Computed properties of Rb2HgBi (Cmcm)

This crystal was built from Rb2AuBi (Cmcm; itself a constructed crystal) by replacing Au by Hg.

How was it computed?
The geometry is from r2SCAN (500 eV cutoff) under symmetry constraints. Values from the hybrid HSE06, PBEsol and the machine-learned potential MACE-MPA-0 follow a separate relaxation.

Computing times, on virtual CPUs of a shared AMD EPYC server
Method | k-points | One run
r2SCAN | 6×6×6 | 2.2 min on 1 CPU
PBEsol | 6×6×6 | 64 s on 1 CPU
r2SCAN+SOC | 6×6×6 | 83 s on 4 CPUs
HSE06 | 6×6×6 | 70 s on 12 CPUs
MACE-MPA-0 | n/a | under 1 s on 1 CPU
One run is the wall time to compute the 8-atom cell from scratch, at fixed geometry with those k-points, plus any analysis of its bands, orbitals and charges, which differs between methods.

A machine-learned potential finds that this structure, once disturbed, distorts and gains at least 25 meV per atom. HSE06 tends to make a metal's bands too wide and its moments too large, so a GGA is often nearer to measurement. The density of states is a broadened average over interpolated bands, and can be 20% or more from the value at the Fermi level itself.

Where are the atoms?
data_Rb2HgBi
_symmetry_space_group_name_H-M 'Cmcm'
_symmetry_Int_Tables_number 63
_cell_length_a 11.136
_cell_length_b 9.108
_cell_length_c 6.651
_cell_angle_alpha 90
_cell_angle_beta 90
_cell_angle_gamma 90
loop_
_atom_site_label
_atom_site_fract_x
_atom_site_fract_y
_atom_site_fract_z
Rb1 0.1743 0.3434 0.25
Hg1 0 0 0
Bi1 0 0.7082 0.25

What does the calculation predict?
Property | Method and value
Formation energy (eV/atom) | r2SCAN gives −0.334, HSE06 gives −0.275, PBEsol gives −0.256, MACE-MPA-0 gives −0.278
Volume per atom (Å³) | r2SCAN gives 42.16, HSE06 gives 43.49, PBEsol gives 40.45, MACE-MPA-0 gives 44.37
Bulk modulus (GPa) | PBEsol gives 11
Density of states at E_F (states/eV per atom) | r2SCAN gives 0.53, HSE06 gives 0.49, PBEsol gives 0.59
Highest phonon at Γ (cm⁻¹) | r2SCAN gives 95, HSE06 gives 98, PBEsol gives 104, MACE-MPA-0 gives 103

It has no band gap in r2SCAN. It has none in HSE06 either.

What is known of its stability?
At 0 K, r2SCAN finds it unstable, with imaginary vibration at the zone centre (down to 43i cm⁻¹).